Relaxed crystal structures

ScMnInBi3 (P4/nmm), relaxed in r2SCAN+rVV10:
{"group": "P4/nmm", "origin": 2, "cell": {"a": 4.019, "c": 18.457}, "sites": [["Sc", "2c", 0.25, 0.25, 0.3588], ["Mn", "2c", 0.25, 0.25, 0.8833], ["In", "2a", 0.75, 0.25, 0], ["Bi", "2c", 0.25, 0.25, 0.1634], ["Bi", "2c", 0.25, 0.25, 0.5538], ["Bi", "2c", 0.25, 0.25, 0.7205]]}

ScMnInBi3 (R3m), relaxed in r2SCAN+rVV10:
{"group": "R3m", "cell": {"a": 4.377, "c": 32.165}, "sites": [["Bi", "3a", 0, 0, 0], ["Mn", "3a", "1/3", "2/3", 0.0498], ["Bi", "3a", "2/3", "1/3", 0.0949], ["Sc", "3a", "1/3", "2/3", 0.1508], ["Bi", "3a", 0, 0, 0.1965], ["In", "3a", 0, 0, 0.2842]]}

ScMnInBi3 (P63mc), relaxed in r2SCAN+rVV10:
{"group": "P6_3mc", "cell": {"a": 4.336, "c": 20.015}, "sites": [["Bi", "2b", "1/3", "2/3", 0], ["Sc", "2a", 0, 0, 0.0816], ["Bi", "2b", "2/3", "1/3", 0.1694], ["Mn", "2a", 0, 0, 0.2433], ["Bi", "2b", "1/3", "2/3", 0.3171], ["In", "2a", 0, 0, 0.4098]]}

ScMnInBi3 (P4/nmm), relaxed in r2SCAN+rVV10:
{"group": "P4/nmm", "origin": 2, "cell": {"a": 4.109, "c": 19.84}, "sites": [["Mn", "2a", 0.75, 0.25, 0], ["Bi", "2c", 0.25, 0.25, 0.0969], ["Sc", "2c", 0.25, 0.25, 0.2581], ["Bi", "2c", 0.75, 0.75, 0.2184], ["Bi", "2c", 0.25, 0.25, 0.4186], ["In", "2c", 0.75, 0.75, 0.3667]]}

ScMnInBi3 (P2), relaxed in r2SCAN+rVV10:
{"group": "P2", "cell": {"a": 6.145, "b": 7.051, "c": 7.036, "beta": 91.82}, "sites": [["Sc", "1a", 0, 0, 0], ["Sc", "1d", 0.5, 0.472, 0.5], ["Mn", "1b", 0, 0.4951, 0.5], ["Mn", "1c", 0.5, 0.0118, 0], ["In", "2e", 0.2601, 0.8279, 0.6684], ["Bi", "2e", 0.2307, 0.1447, 0.3503], ["Bi", "2e", 0.2518, 0.3414, 0.8492], ["Bi", "2e", 0.2534, 0.6683, 0.1768]]}

ScMnInBi3 (P3m1), relaxed in r2SCAN+rVV10:
{"group": "P3m1", "cell": {"a": 4.273, "c": 133.706}, "sites": [["Bi", "1b", "1/3", "2/3", 0], ["Sc", "1a", 0, 0, 0.0127], ["Bi", "1c", "2/3", "1/3", 0.026], ["Sc", "1a", 0, 0, 0.0389], ["Bi", "1b", "1/3", "2/3", 0.052], ["Sc", "1a", 0, 0, 0.0651], ["Bi", "1c", "2/3", "1/3", 0.0781], ["Sc", "1a", 0, 0, 0.0912], ["Bi", "1b", "1/3", "2/3", 0.1042], ["Sc", "1a", 0, 0, 0.1175], ["Bi", "1c", "2/3", "1/3", 0.13], ["Sc", "1b", "1/3", "2/3", 0.1428], ["Bi", "1a", 0, 0, 0.1555], ["Sc", "1c", "2/3", "1/3", 0.1683], ["Bi", "1b", "1/3", "2/3", 0.1811], ["Sc", "1a", 0, 0, 0.1937], ["Bi", "1c", "2/3", "1/3", 0.2069], ["Sc", "1a", 0, 0, 0.2199], ["Bi", "1b", "1/3", "2/3", 0.233], ["Sc", "1a", 0, 0, 0.2461], ["Bi", "1c", "2/3", "1/3", 0.2591], ["Sc", "1a", 0, 0, 0.2722], ["Bi", "1b", "1/3", "2/3", 0.2853], ["Sc", "1a", 0, 0, 0.2983], ["Bi", "1c", "2/3", "1/3", 0.3114], ["Sc", "1a", 0, 0, 0.3244], ["Bi", "1b", "1/3", "2/3", 0.3375], ["Mn", "1a", 0, 0, 0.3485], ["Bi", "1c", "2/3", "1/3", 0.3602], ["Mn", "1a", 0, 0, 0.3713], ["Bi", "1b", "1/3", "2/3", 0.3825], ["Mn", "1a", 0, 0, 0.3939], ["Bi", "1c", "2/3", "1/3", 0.4052], ["Mn", "1a", 0, 0, 0.4164], ["Bi", "1b", "1/3", "2/3", 0.4277], ["Mn", "1a", 0, 0, 0.439], ["Bi", "1c", "2/3", "1/3", 0.4503], ["Mn", "1a", 0, 0, 0.4615], ["Bi", "1b", "1/3", "2/3", 0.4728], ["Mn", "1a", 0, 0, 0.4841], ["Bi", "1c", "2/3", "1/3", 0.4954], ["Mn", "1a", 0, 0, 0.5067], ["Bi", "1b", "1/3", "2/3", 0.5179], ["Mn", "1a", 0, 0, 0.5292], ["Bi", "1c", "2/3", "1/3", 0.5405], ["Mn", "1a", 0, 0, 0.5518], ["Bi", "1b", "1/3", "2/3", 0.5631], ["Mn", "1a", 0, 0, 0.5743], ["Bi", "1c", "2/3", "1/3", 0.5857], ["Mn", "1a", 0, 0, 0.5969], ["Bi", "1b", "1/3", "2/3", 0.6082], ["Mn", "1a", 0, 0, 0.6197], ["Bi", "1c", "2/3", "1/3", 0.6303], ["In", "1a", 0, 0, 0.6451], ["Bi", "1b", "1/3", "2/3", 0.6591], ["In", "1a", 0, 0, 0.6733], ["Bi", "1c", "2/3", "1/3", 0.6875], ["In", "1a", 0, 0, 0.7017], ["Bi", "1b", "1/3", "2/3", 0.716], ["In", "1a", 0, 0, 0.7302], ["Bi", "1c", "2/3", "1/3", 0.7444], ["In", "1a", 0, 0, 0.7586], ["Bi", "1b", "1/3", "2/3", 0.7728], ["In", "1a", 0, 0, 0.7871], ["Bi", "1c", "2/3", "1/3", 0.8013], ["In", "1a", 0, 0, 0.8155], ["Bi", "1b", "1/3", "2/3", 0.8297], ["In", "1a", 0, 0, 0.844], ["Bi", "1c", "2/3", "1/3", 0.8582], ["In", "1a", 0, 0, 0.8724], ["Bi", "1b", "1/3", "2/3", 0.8866], ["In", "1a", 0, 0, 0.9008], ["Bi", "1c", "2/3", "1/3", 0.9151], ["In", "1a", 0, 0, 0.9292], ["Bi", "1b", "1/3", "2/3", 0.9434], ["In", "1a", 0, 0, 0.9577], ["Bi", "1c", "2/3", "1/3", 0.9719], ["In", "1a", 0, 0, 0.9862]]}

ScMnInBi3 (P3m1), relaxed in r2SCAN+rVV10:
{"group": "P3m1", "cell": {"a": 4.288, "c": 61.232}, "sites": [["Sc", "1a", 0, 0, 0], ["Sc", "1a", 0, 0, 0.0572], ["Sc", "1a", 0, 0, 0.1142], ["Sc", "1a", 0, 0, 0.171], ["Sc", "1a", 0, 0, 0.2279], ["Sc", "1a", 0, 0, 0.2847], ["Mn", "1a", 0, 0, 0.3373], ["Mn", "1a", 0, 0, 0.3869], ["Mn", "1a", 0, 0, 0.4358], ["Mn", "1a", 0, 0, 0.4846], ["Mn", "1a", 0, 0, 0.5335], ["Mn", "1a", 0, 0, 0.583], ["In", "1a", 0, 0, 0.6375], ["In", "1a", 0, 0, 0.9428], ["In", "1b", "1/3", "2/3", 0.6977], ["In", "1b", "1/3", "2/3", 0.8819], ["In", "1c", "2/3", "1/3", 0.7589], ["In", "1c", "2/3", "1/3", 0.8207], ["Bi", "1a", 0, 0, 0.7277], ["Bi", "1a", 0, 0, 0.8519], ["Bi", "1b", "1/3", "2/3", 0.0857], ["Bi", "1b", "1/3", "2/3", 0.1995], ["Bi", "1b", "1/3", "2/3", 0.3133], ["Bi", "1b", "1/3", "2/3", 0.4111], ["Bi", "1b", "1/3", "2/3", 0.5092], ["Bi", "1b", "1/3", "2/3", 0.6059], ["Bi", "1b", "1/3", "2/3", 0.7897], ["Bi", "1b", "1/3", "2/3", 0.9726], ["Bi", "1c", "2/3", "1/3", 0.029], ["Bi", "1c", "2/3", "1/3", 0.1426], ["Bi", "1c", "2/3", "1/3", 0.2564], ["Bi", "1c", "2/3", "1/3", 0.3629], ["Bi", "1c", "2/3", "1/3", 0.4603], ["Bi", "1c", "2/3", "1/3", 0.558], ["Bi", "1c", "2/3", "1/3", 0.6674], ["Bi", "1c", "2/3", "1/3", 0.9121]]}

ScMnInBi3 (C2/m), relaxed in r2SCAN+rVV10:
{"group": "C2/m", "cell": {"a": 16.359, "b": 4.471, "c": 9.195, "beta": 94.06}, "sites": [["Sc", "2a", 0, 0, 0], ["Sc", "2c", 0, 0, 0.5], ["Mn", "4i", 0.4852, 0, 0.2352], ["In", "4i", 0.2209, 0, 0.2767], ["Bi", "4i", 0.124, 0, 0.7599], ["Bi", "4i", 0.3725, 0, 0.9363], ["Bi", "4i", 0.3773, 0, 0.5527]]}

ScMnInBi3 (P-3m1), relaxed in r2SCAN+rVV10:
{"group": "P-3m1", "cell": {"a": 4.316, "c": 21.12}, "sites": [["In", "2c", 0, 0, 0.0658], ["Bi", "2d", "1/3", "2/3", 0.1394], ["Sc", "2c", 0, 0, 0.2232], ["Bi", "2d", "2/3", "1/3", 0.3038], ["Mn", "2c", 0, 0, 0.3754], ["Bi", "2d", "1/3", "2/3", 0.4468]]}

ScMnInBi3 (P4/mbm), relaxed in r2SCAN+rVV10:
{"group": "P4/mbm", "cell": {"a": 6.902, "c": 12.818}, "sites": [["Sc", "4e", 0, 0, 0.3667], ["Mn", "4e", 0, 0, 0.1128], ["In", "4g", 0.2468, 0.7468, 0], ["Bi", "4h", 0.1548, 0.6548, 0.5], ["Bi", "8k", 0.344, 0.844, 0.2295]]}
